Relaxed point defects in Zn2V2O7 (C2/m)

Each is one defect in a periodic cell, named by the atoms that it adds and removes. Nearby atoms may have rearranged, and its site needn't be the most stable one. Unless it was free, the lattice is the bulk crystal's, which may come from another functional.

Sc in place of one V atom (O42ScV11Zn12), loosely relaxed in r2SCAN:
66
Lattice="-1.3039 8.4356 4.8058 -1.3039 -8.4356 4.8058 8.56 -4.2178 4.7708" pbc="T T T"
O 0.214 1.394 1.515
Sc 1.198 -0.345 2.009
V 0.85 -4.336 2.956
O 0.698 -2.782 3.655
O 4.305 -1.425 3.764
O 2.103 -0.09 3.752
O 0.79 2.838 3.938
O 0.634 -5.703 4.051
Zn 5.497 -2.607 4.674
Zn -1.06 2.693 4.747
Zn 1.783 -1.618 4.94
Zn 1.907 1.519 4.926
O -0.071 6.653 5.562
O 3.369 -5.641 5.655
O 2.952 -2.846 5.837
O -0.095 -1.416 5.774
O 6.519 -1.26 5.766
O 3.167 2.785 5.802
O 5.312 -4.047 6.023
O -0.043 1.418 5.954
O -0.959 -4.244 6.082
O 1.854 -8.256 6.196
O -1.169 4.034 6.209
O 2.038 -0.046 6.309
V 6.105 -8.406 6.701
V 3.207 -4.283 6.667
V 6.398 0.167 6.655
V 2.882 4.195 6.744
O 7.844 -3.854 6.775
V -0.244 -0.043 6.795
O 4.411 -8.302 6.952
O 4.686 0.225 7.015
O 1.602 -4.698 7.273
O 1.252 3.999 7.369
V -0.097 -4.36 7.591
V 6.163 -4.016 7.603
V 3.079 -0.022 7.671
V 2.772 -8.398 7.766
O 6.934 -8.405 8.247
O 4.143 -4.237 8.229
O -0.096 -2.856 8.242
O 7.13 0.106 8.224
O 3.801 4.226 8.207
O 6.531 -5.471 8.311
O 0.434 -0.069 8.395
O 5.947 2.788 8.464
O 6.037 -11.248 8.568
O 6.195 -2.65 8.619
O 2.965 -1.445 8.564
O 2.763 1.37 8.593
O 2.94 -7.001 8.673
Zn 7.205 -9.971 9.546
Zn 0.869 1.553 9.501
Zn 3.988 2.676 9.542
Zn 7.238 -6.859 9.566
Zn 4.065 -2.646 9.573
Zn 7.016 1.507 9.646
Zn 3.868 -5.735 9.736
Zn 0.453 -1.636 9.669
O 5.367 -6.85 10.494
O 5.178 1.404 10.507
O 1.678 -2.812 10.653
O 5.054 -1.42 10.702
O 4.098 -4.149 10.865
O 6.592 -4.255 11.956
V 4.914 -4.216 12.413

Sc in place of one V atom (O42ScV11Zn12, charge +2), loosely relaxed in r2SCAN:
66
Lattice="-1.3039 8.4356 4.8058 -1.3039 -8.4356 4.8058 8.56 -4.2178 4.7708" pbc="T T T"
Sc 1.243 -0.588 2.219
O -0.653 -0.097 2.582
O 1.099 -2.502 3.232
O 4.433 -1.547 3.622
O 1.149 2.88 3.694
O 2.207 -0.04 3.805
O 0.732 -5.414 3.984
Zn 2.124 -6.828 4.733
Zn -1.225 -5.618 4.68
Zn 5.109 -2.78 4.945
Zn 1.959 1.546 4.913
Zn 1.869 -1.61 4.997
O -0.427 -7.425 5.52
O -0.078 1.367 5.641
O 3.188 -2.811 5.723
O -0.068 -1.492 5.675
O 6.421 -1.485 5.723
O 3.293 2.598 5.874
O 2.632 -5.635 6.143
O 5.359 -4.379 6.148
O -0.865 4.082 6.126
O 1.849 -8.654 6.171
O -1.211 -4.275 6.179
O 1.921 0.009 6.517
V -0.325 -0.035 6.593
O 4.468 -8.353 6.737
V 6.352 -0.126 6.712
V 3.212 4.073 6.726
V 2.744 -4.109 6.821
O 1.127 -3.546 7.276
O 4.657 -0.025 7.297
O 1.581 3.912 7.446
V -0.113 4.236 7.641
V 2.883 -8.513 7.706
V 6.245 -4.263 7.665
V -0.471 -4.091 7.796
V 3.02 0.066 7.842
O 6.933 -8.265 8.231
O 3.548 -4.18 8.325
O 7.222 -0.243 8.261
O 4.142 4.181 8.274
O 0.126 0.082 8.391
O 5.894 -2.807 8.512
O 3.127 -7.186 8.684
O 5.897 -5.606 8.672
O 2.727 -1.322 8.79
O 2.744 1.476 8.814
O 6.337 2.957 8.757
O -0.767 -2.716 8.914
O -1.645 0.037 9.446
Zn 0.822 -1.624 9.506
Zn 7.164 1.338 9.492
Zn 4.038 -5.774 9.596
Zn 4.046 -2.651 9.568
Zn 4.212 2.635 9.585
Zn 7.014 -6.854 9.696
Zn 7.044 -1.701 9.687
O 5.368 1.316 10.462
O 1.756 -3.012 10.555
O 5.247 -1.445 10.645
O 5.196 -7.052 10.749
O 4.046 -4.213 10.908
V 4.865 0.011 11.48
O 6.549 -4.283 11.579
V 4.912 -4.147 12.464
O 4.968 -2.642 13.153

Sc in place of one V atom (O42ScV11Zn12, charge -1, atomic moments summing to 0.9 μB), loosely relaxed in r2SCAN:
66
Lattice="-1.3039 8.4356 4.8058 -1.3039 -8.4356 4.8058 8.56 -4.2178 4.7708" pbc="T T T"
Sc 1.163 -0.019 1.944
V 1.064 -4.002 2.807
O 0.533 -2.563 3.639
O 1.155 -5.374 3.742
O 2.108 -0.003 3.726
O 0.55 2.593 3.713
O 4.309 -1.424 3.966
Zn 5.523 -2.676 4.731
Zn -1.28 -2.642 4.751
Zn 1.873 -6.837 4.916
Zn 1.719 -1.554 4.935
Zn 1.711 1.541 4.957
O -0.041 -6.882 5.543
O -0.115 6.843 5.549
O 3.352 -5.775 5.709
O 2.794 -2.935 5.762
O 6.685 -1.449 5.843
O 2.776 2.937 5.791
O -0.143 -1.471 5.926
O -0.205 1.39 5.935
O 5.269 -4.103 6.081
O -1.02 4.134 6.108
O -1.053 -4.201 6.167
O 2.032 -8.449 6.274
O 1.922 0 6.295
V 3.086 -4.342 6.639
V 3.023 4.361 6.649
V 6.427 0.042 6.659
O 4.683 0.085 6.722
V 6.117 -8.454 6.775
V -0.303 -0.043 6.86
O 4.47 -8.404 7.142
O 7.774 -4.093 7.146
O 1.454 -4.832 7.176
O 1.411 4.833 7.195
V -0.175 -4.46 7.641
V 6.181 -4.131 7.631
V 3.127 0.014 7.552
V 2.735 -8.429 7.928
O 3.815 -4.186 8.217
O 3.817 4.194 8.196
O 7.006 -8.501 8.29
O 6.939 0.062 8.305
O 3.045 -1.389 8.439
O 5.999 -11.274 8.516
O 6.058 -5.608 8.514
O -0.124 -3.069 8.543
O 0.385 -0.019 8.456
O 2.97 1.37 8.508
O 5.912 2.765 8.574
O 5.984 -2.77 8.655
O 2.986 -6.994 8.775
Zn 4.262 -5.764 9.485
Zn 7.177 -9.992 9.574
Zn 3.975 -2.645 9.597
Zn 7.245 -1.58 9.57
Zn 3.956 2.642 9.616
Zn 0.512 -1.623 9.744
Zn 7.01 1.525 9.695
O 2.035 -2.669 10.5
O 5.439 -6.952 10.596
O 5.119 -1.423 10.673
O 5.177 1.412 10.66
O 4.022 -4.331 10.856
O 6.521 -4.319 12.003
V 4.83 -4.291 12.426

Sc in place of one V atom (O42ScV11Zn12, charge +1, atomic moments summing to 0.8 μB), loosely relaxed in r2SCAN:
66
Lattice="-1.3039 8.4356 4.8058 -1.3039 -8.4356 4.8058 8.56 -4.2178 4.7708" pbc="T T T"
O 0.255 1.202 1.549
Sc 1.165 -0.689 2.145
V 0.773 -4.255 2.911
O 0.749 -2.59 3.438
O 4.376 -1.397 3.79
O 2.178 -0.085 3.773
O 0.815 2.786 3.89
O 0.647 -5.61 4.043
Zn 5.548 -2.608 4.679
Zn -1.019 2.648 4.729
Zn 1.938 1.524 4.91
Zn 1.824 -1.614 4.973
O -0.039 6.638 5.426
O 3.377 -5.691 5.729
O -0.037 -1.419 5.743
O 6.609 -1.253 5.724
O 2.907 -2.937 5.796
O 0.01 1.414 5.925
O 3.161 2.755 5.877
O -0.92 -4.203 5.985
O 5.406 -4.037 6.044
O -1.163 4.016 6.141
O 1.845 -8.367 6.221
O 2.121 -0.04 6.323
V 3.035 -4.34 6.702
V 6.427 0.137 6.654
O 7.908 -3.895 6.798
V -0.209 -0.037 6.767
V 2.843 4.167 6.806
O 4.448 -8.276 6.968
O 1.469 -4.77 7.227
O 4.776 0.111 7.196
O 1.2 4.03 7.359
V -0.258 -4.31 7.591
V 5.811 -3.991 7.75
V 3.089 -0.01 7.725
V 2.751 -8.385 7.791
O 7.405 0.145 8.116
O 7.064 -8.329 8.166
O 0.018 -2.819 8.202
O 4.017 -4.154 8.271
O 3.768 4.216 8.252
O 6.488 -5.377 8.381
O 0.419 0.01 8.378
O 5.983 2.78 8.427
O 6.255 -2.556 8.494
O 6.114 -11.267 8.599
O 2.941 -6.925 8.606
O 2.79 -1.406 8.633
O 2.76 1.407 8.589
Zn 7.224 -9.909 9.478
Zn 0.838 1.569 9.534
Zn 7.206 -6.791 9.553
Zn 0.533 -1.582 9.637
Zn 7.027 1.487 9.57
Zn 3.966 2.685 9.599
Zn 3.796 -5.779 9.834
Zn 3.655 -2.585 9.856
O 5.192 1.384 10.438
O 5.325 -6.888 10.481
O 1.725 -2.839 10.677
O 5.008 -1.436 10.665
O 4.106 -4.182 10.9
V 4.809 0.034 11.466
O 6.624 -4.271 11.875
V 4.978 -4.227 12.407

N in place of one O atom (NO41V12Zn12, charge +1), loosely relaxed in r2SCAN:
66
Lattice="-1.3039 8.4356 4.8058 -1.3039 -8.4356 4.8058 8.56 -4.2178 4.7708" pbc="T T T"
V 1.091 0.063 1.825
O -0.527 0.009 2.458
V 1.051 -4.091 2.825
N 2.207 0.251 3.339
O 1.187 2.887 3.561
O 0.837 -5.543 3.664
O 2.894 -0.948 3.664
O 0.645 -2.76 3.84
Zn 5.429 -2.627 4.682
Zn -0.965 5.762 4.659
Zn -1.241 -2.703 4.757
Zn 1.679 1.539 4.89
Zn 1.804 -1.815 5.19
O 3.582 -2.641 5.607
O -0.023 -7.003 5.674
O 3.224 -5.464 5.698
O -0.259 1.394 5.708
O 6.61 -1.471 5.777
O 2.93 2.733 5.847
O 0.113 7.086 5.765
O 2.519 -8.232 5.907
O -0.072 -1.465 5.92
O 5.523 -4.288 6.134
O -0.985 -4.227 6.09
O 2.105 -0.013 6.132
O -1.095 4.354 6.114
O 5.444 -7.42 6.236
V 3.289 -4.046 6.603
V 6.395 -0.064 6.739
V -0.48 -0.011 6.717
V 3.096 4.176 6.674
V 5.727 -8.852 7.032
O 1.583 -3.755 6.967
O 4.685 -0.014 7.147
O 1.453 4.472 7.317
V -0.058 -4.108 7.546
V 2.796 -8.24 7.598
V 3.009 0.056 7.6
V 6.323 -4.15 7.683
O 4.197 -9.443 7.842
O 3.954 -4.115 8.229
O 0.295 0.09 8.233
O 6.845 -8.553 8.297
O 7.156 -0.099 8.288
O 3.935 4.173 8.274
O 3.281 -6.861 8.378
O 6.116 -2.69 8.476
O 2.691 -1.329 8.54
O 2.731 1.487 8.488
O 6.145 -11.417 8.614
O -0.455 -2.766 8.554
O 6.194 -5.521 8.716
O 5.999 2.617 8.837
Zn 0.803 1.706 9.399
Zn 4.333 -5.739 9.547
Zn 0.774 -1.488 9.516
Zn 7.229 -10.031 9.621
Zn 3.781 -2.682 9.605
Zn 3.972 2.534 9.697
Zn 6.919 -1.487 9.818
O 1.904 -2.873 10.458
O 5.329 -7.059 10.679
O 5.021 -1.578 10.686
O 3.929 -4.422 10.972
O 6.39 -4.459 11.884
V 4.753 -4.442 12.574

N in place of one O atom (NO41V12Zn12, charge +3), loosely relaxed in r2SCAN:
66
Lattice="-1.3039 8.4356 4.8058 -1.3039 -8.4356 4.8058 8.56 -4.2178 4.7708" pbc="T T T"
O -0.305 0.611 1.911
V 1.416 -0.248 2.033
V 0.835 -4.366 3.004
O 1.086 2.554 3.308
O 4.354 -1.356 3.616
O 1.685 -0.301 3.693
O 0.666 -2.975 3.95
O 0.585 -5.796 3.959
Zn 5.316 -2.669 4.756
Zn -1.28 -2.601 4.792
Zn 1.955 1.521 4.832
Zn -1.275 5.659 4.784
Zn 1.794 -1.723 5.074
O 3.302 -2.776 5.698
O 6.473 -1.325 5.709
O 0.072 1.486 5.731
O 2.996 -5.548 5.835
O 3.098 2.84 5.799
O -0.05 -1.397 5.917
O 5.564 -4.256 6.031
O -0.254 6.796 6.044
O -1.13 -4.13 6.085
O 1.849 -8.308 6.193
O 2.249 0.015 6.239
O -1.237 4.081 6.237
N -0.788 -7.008 6.262
V 2.926 -4.125 6.694
V 6.418 0.042 6.682
V -0.232 0.091 6.717
O 4.592 -8.159 6.844
V 2.865 4.219 6.787
O 1.314 -3.866 7.204
O 4.783 0.054 7.345
O 1.227 4.083 7.373
V 3.041 -8.357 7.598
V -0.42 -4.241 7.662
V 3.09 0.004 7.728
V 5.71 -4.214 7.759
O 6.95 -8.425 8.212
O 3.912 -4.278 8.245
O 7.352 -0.125 8.211
O 3.798 4.166 8.234
O 0.448 -0.002 8.324
O 6.457 -5.552 8.39
O 6.263 -2.783 8.411
O 6.216 2.781 8.451
O 6.027 -11.289 8.587
O 2.754 -1.462 8.581
O 2.702 -7.079 8.664
O 2.798 1.404 8.688
O -0.515 -2.965 8.824
Zn 0.828 -1.665 9.356
Zn 0.868 1.598 9.446
Zn 7.142 -9.936 9.487
Zn 4.174 2.641 9.508
Zn 7.127 -1.645 9.693
Zn 3.714 -5.872 9.819
Zn 3.714 -2.618 9.828
O 5.365 1.394 10.429
O 5.205 -6.967 10.535
O 5.132 -1.462 10.539
O 1.791 -2.759 10.699
O 4.114 -4.236 10.874
V 5.036 0.025 11.396
O 6.629 -4.013 11.806
V 4.985 -4.207 12.391

N in place of one O atom (NO41V12Zn12, atomic moments summing to 0.7 μB), loosely relaxed in r2SCAN:
66
Lattice="-1.3039 8.4356 4.8058 -1.3039 -8.4356 4.8058 8.56 -4.2178 4.7708" pbc="T T T"
V 0.902 -0.021 1.899
V 0.846 -4.085 2.856
O 1.745 0.049 3.396
O 1.116 -5.499 3.68
O 0.73 -2.669 3.816
O 0.681 2.721 3.788
O 4.012 -1.444 3.88
Zn 5.37 -2.668 4.664
Zn 2.067 -1.522 4.702
Zn 2.096 1.581 4.686
Zn -1.147 5.79 4.667
Zn -1.305 -2.693 4.829
Zn 1.839 -6.89 4.928
N -0.074 -7.005 5.651
O -0.029 7.09 5.723
O 3.164 -5.711 5.782
O 2.931 -2.873 5.823
O 6.565 -1.458 5.78
O 3.051 2.869 5.793
O 6.234 -7.027 5.913
O -0.314 -1.375 5.883
O -0.33 1.457 5.895
O 5.246 -4.168 6.056
O 1.905 0.032 6.053
O -1.359 4.302 6.089
O 2.394 -8.491 6.181
O -0.965 -4.227 6.182
V 3.106 -4.283 6.697
V 6.185 -0.036 6.664
V 2.844 4.29 6.677
O 4.466 -0.064 6.839
V -0.198 0.038 6.772
O 1.149 4.594 6.905
O 7.758 -4.278 6.967
O 4.802 -8.589 7.528
O 1.475 -4.422 7.452
V 6.106 -4.229 7.635
O -1.827 0.012 7.586
V 2.837 -0.01 7.607
V 3.101 -8.48 7.743
V -0.22 -4.282 7.723
O 6.925 0.005 8.224
O 3.606 4.19 8.218
O 7.303 -8.524 8.295
O 3.969 -4.211 8.269
O 0.697 0.037 8.343
O 5.913 -11.263 8.517
O 6.141 -2.812 8.532
O 2.836 -1.439 8.503
O 2.952 1.385 8.512
O 2.795 -7.033 8.642
O 6.079 -5.665 8.555
O -0.49 -2.857 8.654
O 6.004 2.774 8.667
Zn 4.101 -5.819 9.545
Zn 7.262 -1.523 9.521
Zn 4.017 2.672 9.524
Zn 3.891 -2.705 9.645
Zn 0.751 -1.567 9.616
Zn 7.102 -10.033 9.651
O 5.087 -1.421 10.528
O 5.265 -7.081 10.563
O 2.045 -2.773 10.565
O 4.329 -4.335 10.915
V 5.117 -0.044 11.514
V 5.022 -4.272 12.494

N in place of one O atom (NO41V12Zn12, charge +2, atomic moments summing to 0.8 μB), loosely relaxed in r2SCAN:
66
Lattice="-1.3039 8.4356 4.8058 -1.3039 -8.4356 4.8058 8.56 -4.2178 4.7708" pbc="T T T"
V 1.32 0.016 1.55
V 0.818 -4.23 2.861
O 0.204 0.008 3.069
N 1.427 0 3.513
O 1.075 -5.611 3.759
O 0.803 -2.81 3.831
O 3.927 -1.342 3.823
O 0.776 2.801 3.803
Zn -1.028 -2.607 4.749
Zn 5.213 -2.66 4.788
Zn -1.108 2.634 4.756
Zn 2.024 -1.591 4.87
Zn 1.913 1.569 4.895
O -0.413 -6.989 5.614
O -0.414 7.033 5.592
O 6.416 -1.323 5.656
O 3.364 -5.694 5.825
O 3.233 -2.918 5.792
O 3.065 2.908 5.8
O 0.116 -1.408 5.915
O 0.04 1.388 5.881
O 5.755 -4.197 6.118
O -1.303 -4.066 6.089
O 2.493 0 6.096
O -1.357 4.088 6.097
O 1.964 -8.412 6.155
V 6.468 0.092 6.621
V 2.917 -4.308 6.699
V 2.807 4.337 6.74
V -0.289 -0.012 6.788
O 1.102 4.452 6.88
O 1.253 -4.4 7.019
O 4.645 -8.424 7.289
O 4.901 -0.084 7.456
V 2.96 -8.426 7.67
V -0.473 -4.195 7.694
V 3.187 -0.06 7.658
V 5.774 -4.229 7.838
O 7.255 -8.548 8.221
O 3.917 -4.288 8.249
O 7.367 0.152 8.2
O 0.522 0.019 8.313
O 3.436 4.238 8.332
O 5.821 -11.265 8.47
O 6.406 -5.62 8.512
O 6.323 -2.808 8.53
O 2.77 -1.521 8.485
O 5.814 2.796 8.496
O 2.574 -7.033 8.555
O -0.21 -2.835 8.606
O 2.861 1.349 8.576
Zn 1.011 1.605 9.41
Zn 0.931 -1.543 9.462
Zn 6.937 -9.975 9.554
Zn 6.942 1.514 9.587
Zn 4.002 2.696 9.585
Zn 3.579 -5.825 9.762
Zn 3.742 -2.644 9.754
O 4.958 -6.954 10.517
O 5.036 -1.479 10.569
O 5.118 1.348 10.557
O 1.939 -2.625 10.75
O 4.057 -4.239 10.895
V 5.049 -0.076 11.485
O 6.575 -4.273 11.974
V 4.884 -4.24 12.414

N in place of one O atom (NO41V12Zn12, charge -1), loosely relaxed in r2SCAN:
66
Lattice="-1.3039 8.4356 4.8058 -1.3039 -8.4356 4.8058 8.56 -4.2178 4.7708" pbc="T T T"
V 1.233 -0.026 1.925
O -0.489 -0.108 2.413
V 1.043 -4.193 2.898
N 2.075 -0.005 3.552
O 0.59 2.765 3.749
O 0.793 -5.598 3.831
O 0.603 -2.794 3.769
O 4.427 -1.41 3.845
Zn 5.578 -2.66 4.71
Zn 2.016 -6.857 4.823
Zn -1.245 -5.778 4.782
Zn 1.715 -1.523 4.847
Zn 1.69 1.514 4.821
Zn 5.137 -5.805 4.905
O -0.083 -7.007 5.833
O 3.26 -5.572 5.794
O 2.922 -2.759 5.796
O -0.166 -1.395 5.805
O 6.663 -1.392 5.849
O 2.864 2.758 5.789
O 0 6.932 5.839
O -0.115 1.476 5.872
O 2.066 -8.418 6.144
O -0.969 -4.2 6.078
O 5.521 -4.109 6.05
O -1 4.194 6.143
O 1.96 -0.001 6.279
V 3.002 -4.155 6.739
V -0.39 0.024 6.744
V 6.319 0.031 6.713
V 3.069 4.149 6.7
O 4.485 -8.436 6.888
O 4.59 0.02 7.076
O 1.414 -4.428 7.395
O 1.459 4.361 7.449
V 6.385 -4.189 7.579
V -0.318 -4.265 7.678
V 2.946 0.008 7.676
V 2.674 -8.427 7.858
O 6.908 -8.497 8.2
O 3.929 -4.033 8.213
O 3.987 4.048 8.231
O 7.042 0.072 8.277
O 0.208 0.005 8.357
O 6.088 -5.611 8.52
O 6.272 -2.791 8.479
O 6.283 2.797 8.519
O 6.089 -11.267 8.559
O 3.109 -7.003 8.636
O -0.472 -2.838 8.561
O 2.653 -1.381 8.606
O 2.651 1.4 8.616
Zn 4.286 -5.721 9.449
Zn 7.25 -6.915 9.502
Zn 0.628 -1.57 9.631
Zn 7.188 -1.525 9.628
Zn 3.802 -2.626 9.673
Zn 7.205 1.566 9.718
O 5.154 -1.444 10.482
O 5.19 1.434 10.523
O 5.33 -7.001 10.613
O 1.855 -2.845 10.578
O 3.915 -4.355 10.855
V 4.818 -0.019 11.442
O 6.425 -4.123 11.676
V 4.83 -4.262 12.409

Ga in place of one V atom (GaO42V11Zn12, charge -2), loosely relaxed in r2SCAN:
66
Lattice="-1.3039 8.4356 4.8058 -1.3039 -8.4356 4.8058 8.56 -4.2178 4.7708" pbc="T T T"
Ga 1.115 -0.036 1.87
V 0.95 -4.096 2.816
O 2.008 -0.083 3.513
O 0.5 -2.692 3.702
O 0.998 -5.475 3.75
O 0.675 2.681 3.811
O 4.325 -1.426 3.871
Zn 5.545 -2.664 4.713
Zn 2.024 1.532 4.733
Zn -1.171 2.655 4.724
Zn 1.711 -1.544 4.819
Zn -1.297 -5.862 4.866
Zn 1.832 -6.854 4.952
O 3.336 -5.708 5.658
O 2.877 -2.861 5.7
O -0.089 6.888 5.664
O 0.016 -6.909 5.761
O 6.702 -1.474 5.843
O -0.105 -1.443 5.861
O 2.875 2.895 5.871
O -0.251 1.408 5.968
O 5.324 -4.085 6.108
O -1.193 4.1 6.12
O 2.194 -8.48 6.216
O -1.096 -4.183 6.188
O 1.967 0.057 6.178
V 3.133 -4.268 6.593
V 6.426 0.013 6.668
V 2.964 4.341 6.704
V 6.164 -8.402 6.804
V -0.234 -0.028 6.832
O 4.679 -0.034 6.794
O 1.48 -4.664 7.126
O 7.859 -4.144 7.183
O 1.312 4.671 7.191
O 4.54 -8.163 7.32
O -1.97 -0.187 7.283
V 3.078 -0.027 7.537
V -0.159 -4.401 7.624
V 6.256 -4.126 7.657
V 2.818 -8.417 7.836
O 3.831 -4.171 8.206
O 3.777 4.216 8.238
O 7.027 -8.563 8.317
O 6.99 0.101 8.296
O 2.925 -1.453 8.389
O 0.479 0.01 8.418
O 6.056 -11.315 8.533
O -0.159 -2.991 8.495
O 3.015 1.309 8.537
O 6.058 -5.591 8.552
O 5.898 2.737 8.555
O 6.056 -2.752 8.675
O 2.756 -6.958 8.786
Zn 4.174 -5.783 9.45
Zn 7.256 -6.876 9.553
Zn 3.896 -2.666 9.593
Zn 3.973 2.65 9.6
Zn 0.464 -1.601 9.745
Zn 7.053 1.591 9.737
O 5.332 -7 10.549
O 1.977 -2.719 10.519
O 4.885 -1.368 10.685
O 5.197 1.472 10.697
O 4.093 -4.322 10.864
V 4.906 -4.32 12.419

Ga in place of one V atom (GaO42V11Zn12), loosely relaxed in r2SCAN:
66
Lattice="-1.3039 8.4356 4.8058 -1.3039 -8.4356 4.8058 8.56 -4.2178 4.7708" pbc="T T T"
O 0.247 1.31 1.555
Ga 1.331 -0.226 1.911
V 0.847 -4.4 2.98
O 1.988 -0.092 3.606
O 0.687 -2.919 3.778
O 4.262 -1.397 3.794
O 0.783 2.862 3.934
O 0.601 -5.787 4.045
Zn 5.476 -2.59 4.687
Zn -1.077 2.725 4.751
Zn 1.779 -1.603 4.856
Zn 1.913 1.509 4.852
O -0.063 6.794 5.636
O 3.36 -5.621 5.655
O 2.968 -2.822 5.813
O -0.105 -1.401 5.761
O 6.529 -1.286 5.82
O 3.169 2.798 5.773
O -0.045 1.43 5.937
O 5.342 -4.05 6.028
O 1.879 -8.241 6.148
O -0.981 -4.261 6.108
O 2.095 -0.04 6.207
O -1.207 4.069 6.234
V 3.211 -4.252 6.656
V 6.387 0.159 6.692
V 2.868 4.187 6.74
V -0.255 -0.03 6.775
O 4.427 -8.32 6.949
O 7.92 -3.995 6.863
O 4.675 0.193 7.043
O -1.958 -0.016 7.23
O 1.596 -4.626 7.285
O 1.238 3.948 7.366
V -0.102 -4.325 7.611
V 6.215 -4.052 7.598
V 3.046 -0.031 7.644
V 2.818 -8.401 7.725
O 4.13 -4.245 8.224
O 3.787 4.236 8.204
O 6.9 -8.442 8.275
O 6.48 -5.518 8.33
O -0.179 -2.827 8.285
O 0.519 -0.075 8.333
O 7.101 0.151 8.272
O 5.944 2.806 8.482
O 6.012 -11.234 8.575
O 6.219 -2.678 8.614
O 2.959 -1.454 8.551
O 2.778 1.381 8.566
O 2.889 -7.022 8.671
Zn 4.121 -2.653 9.525
Zn 0.899 1.563 9.468
Zn 3.991 2.681 9.54
Zn 7.192 -10.008 9.596
Zn 7.235 -6.878 9.58
Zn 3.855 -5.737 9.719
Zn 0.464 -1.602 9.663
Zn 7.04 1.582 9.709
O 5.335 -6.87 10.508
O 5.18 1.423 10.536
O 1.639 -2.809 10.672
O 5.069 -1.419 10.681
O 4.118 -4.142 10.862
V 4.844 0.022 11.508
V 4.908 -4.203 12.42

Ga in place of one V atom (GaO42V11Zn12, charge +2), loosely relaxed in r2SCAN:
66
Lattice="-1.3039 8.4356 4.8058 -1.3039 -8.4356 4.8058 8.56 -4.2178 4.7708" pbc="T T T"
O 0.19 1.411 1.727
Ga 1.358 -0.354 1.96
O -0.548 0.34 2.056
V 0.782 -4.367 2.954
O 1.972 -0.126 3.624
O 0.68 -2.862 3.714
O 0.796 2.668 3.748
O 4.241 -1.407 3.8
O 0.604 -5.757 4.028
Zn 5.476 -2.582 4.702
Zn -1.285 -2.603 4.764
Zn -1.038 2.678 4.754
Zn 1.821 -1.628 4.889
Zn 1.955 1.492 4.873
O -0.12 6.858 5.505
O 3.375 -5.665 5.723
O 6.553 -1.225 5.735
O 2.976 -2.904 5.78
O -0.034 -1.414 5.807
O 3.115 2.84 5.799
O 0.032 1.435 5.921
O -0.9 -4.216 6.004
O 5.44 -4.063 6.028
O -1.191 4.072 6.145
O 1.838 -8.265 6.161
O 2.232 -0.046 6.183
V 3.118 -4.299 6.688
V 6.418 0.173 6.676
V -0.24 -0.019 6.765
V 2.83 4.214 6.783
O 4.413 -8.323 6.966
O -1.948 -0.019 7.189
O 4.772 0.182 7.217
O 1.531 -4.646 7.294
O 1.199 4.018 7.366
V -0.202 -4.322 7.586
V 2.804 -8.406 7.744
V 5.905 -4.045 7.728
V 3.076 -0.013 7.673
O 6.98 -8.446 8.199
O 7.36 0.141 8.158
O 3.771 4.232 8.226
O 6.588 -5.436 8.337
O 4.102 -4.219 8.274
O -0.125 -2.866 8.342
O 0.53 -0.041 8.314
O 6.318 -2.616 8.499
O 2.854 -1.442 8.548
O 5.97 2.77 8.479
O 6.07 -11.275 8.639
O 2.759 1.417 8.55
O 2.84 -7.033 8.714
Zn 7.171 -9.944 9.538
Zn 0.889 1.585 9.464
Zn 3.994 2.67 9.543
Zn 0.493 -1.56 9.639
Zn 7.046 1.51 9.648
Zn 3.814 -5.788 9.802
Zn 3.658 -2.622 9.809
O 5.351 -6.866 10.484
O 5.163 1.362 10.481
O 5.005 -1.463 10.635
O 1.705 -2.77 10.676
O 4.101 -4.192 10.914
V 4.818 -0.015 11.463
V 4.947 -4.231 12.439

Ga in place of one V atom (GaO42V11Zn12, charge -1, atomic moments summing to 0.9 μB), loosely relaxed in r2SCAN:
66
Lattice="-1.3039 8.4356 4.8058 -1.3039 -8.4356 4.8058 8.56 -4.2178 4.7708" pbc="T T T"
Ga 1.127 -0.045 1.932
V 0.937 -4.085 2.83
O 1.996 -0.077 3.562
O 0.483 -2.657 3.683
O 1.003 -5.463 3.773
O 0.673 2.653 3.782
O 4.308 -1.413 3.882
Zn 5.523 -2.671 4.708
Zn -1.173 2.647 4.722
Zn 2.015 1.533 4.77
Zn 1.851 -6.849 4.94
Zn 1.705 -1.552 4.854
O -0.104 6.923 5.628
O -0.018 -6.942 5.72
O 3.33 -5.725 5.68
O 2.864 -2.88 5.713
O 6.684 -1.488 5.845
O -0.114 -1.457 5.885
O 2.819 2.921 5.885
O -0.252 1.409 5.968
O -1.065 -4.237 6.149
O 5.311 -4.097 6.11
O -1.161 4.125 6.103
O 2.116 -8.456 6.239
O 1.959 0.056 6.202
V 3.137 -4.28 6.607
V 6.413 0 6.662
V 2.934 4.364 6.715
V 6.155 -8.4 6.783
V -0.241 -0.027 6.835
O 4.678 -0.006 6.8
O 1.473 -4.687 7.148
O 7.864 -4.146 7.17
O 1.288 4.733 7.21
O 4.516 -8.171 7.283
O -1.972 -0.172 7.288
V -0.158 -4.407 7.633
V 6.26 -4.128 7.648
V 3.076 -0.024 7.552
V 2.822 -8.405 7.848
O 3.826 -4.188 8.222
O 3.755 4.217 8.239
O 7.03 -8.555 8.29
O 7.011 0.082 8.28
O 2.929 -1.457 8.393
O 0.468 0.011 8.432
O 6.039 -11.307 8.527
O 6.062 -5.593 8.546
O -0.184 -2.998 8.509
O 5.895 2.738 8.542
O 3.005 1.308 8.554
O 6.052 -2.757 8.662
O 2.756 -6.967 8.822
Zn 4.194 -5.79 9.459
Zn 7.228 -10.066 9.605
Zn 7.253 -6.873 9.554
Zn 3.9 -2.67 9.593
Zn 3.969 2.653 9.599
Zn 0.496 -1.593 9.732
Zn 7.041 1.576 9.703
O 5.371 -7.019 10.531
O 1.977 -2.697 10.533
O 4.907 -1.366 10.671
O 5.204 1.468 10.68
O 4.094 -4.327 10.86
V 4.901 -4.314 12.413
